Relaxed point defects in MgPt3 (Pm-3m)

Each is one defect in a periodic cell, named by the atoms that it adds and removes. Nearby atoms may have rearranged, and its site needn't be the most stable one. Unless it was free, the lattice is the bulk crystal's, which may come from another functional.

One Mg vacancy (Mg11Pt36), relaxed in r2SCAN:
47
Lattice="3.9285 7.8569 3.9285 3.9285 3.9285 -7.8569 -7.8569 3.9285 3.9285" pbc="T T T"
Pt 1.995 3.928 -5.923
Pt 3.93 5.861 -5.927
Pt 1.964 1.964 -3.928
Mg 0 3.928 -3.928
Pt 1.973 5.887 -3.938
Mg 0.006 7.853 -3.931
Mg 3.945 7.857 -3.945
Pt 5.927 9.853 -3.93
Pt -1.964 3.928 -1.964
Pt 1.957 3.925 -1.957
Pt -0.004 5.899 -1.97
Pt 3.928 5.893 -1.964
Pt -1.996 7.853 -1.996
Pt 1.971 7.857 -1.971
Pt -0.007 9.811 -1.97
Pt 3.938 9.827 -1.973
Pt 1.957 11.789 -1.957
Pt 0 1.937 -1.933
Pt -1.933 1.937 0
Mg -3.928 3.928 0
Mg 0.001 3.94 0.001
Pt -1.97 5.899 -0.004
Pt 1.97 5.903 0.007
Mg -3.931 7.853 0.006
Mg 0 7.857 0
Mg 3.931 7.861 -0.006
Pt -1.97 9.811 -0.007
Pt 1.97 9.815 0.004
Mg -0.001 11.774 -0.001
Pt 1.933 13.777 0
Pt 0 13.777 1.933
Pt -3.928 1.964 1.964
Pt -5.923 3.928 1.995
Pt -1.957 3.925 1.957
Pt 1.964 3.928 1.964
Pt -3.938 5.887 1.973
Pt 0.007 5.903 1.97
Pt -1.971 7.857 1.971
Pt 1.996 7.861 1.996
Pt 0.004 9.815 1.97
Pt -1.957 11.789 1.957
Pt -5.927 5.861 3.93
Pt -1.964 5.893 3.928
Mg -3.945 7.857 3.945
Mg -0.006 7.861 3.931
Pt -1.973 9.827 3.938
Pt -3.93 9.853 5.927
